Relaxed crystal structures

InSe (Fm-3m), relaxed in PBE:
{"group": "Fm-3m", "cell": {"a": 5.925}, "sites": [["In", "4a", 0, 0, 0], ["Se", "4b", 0.5, 0.5, 0.5]]}

TlSe (Fm-3m), relaxed in PBE:
{"group": "Fm-3m", "cell": {"a": 6.082}, "sites": [["Tl", "4a", 0, 0, 0], ["Se", "4b", 0.5, 0.5, 0.5]]}

TlS (Fm-3m), relaxed in PBE:
{"group": "Fm-3m", "cell": {"a": 5.855}, "sites": [["Tl", "4a", 0, 0, 0], ["S", "4b", 0.5, 0.5, 0.5]]}

CdSe (Fm-3m), relaxed in PBE:
{"group": "Fm-3m", "cell": {"a": 5.737}, "sites": [["Cd", "4a", 0, 0, 0], ["Se", "4b", 0.5, 0.5, 0.5]]}

TlTe (Fm-3m), relaxed in PBE:
{"group": "Fm-3m", "cell": {"a": 6.449}, "sites": [["Tl", "4a", 0, 0, 0], ["Te", "4b", 0.5, 0.5, 0.5]]}

LiSe (Fm-3m), relaxed in PBE:
{"group": "Fm-3m", "cell": {"a": 5.273}, "sites": [["Li", "4a", 0, 0, 0], ["Se", "4b", 0.5, 0.5, 0.5]]}
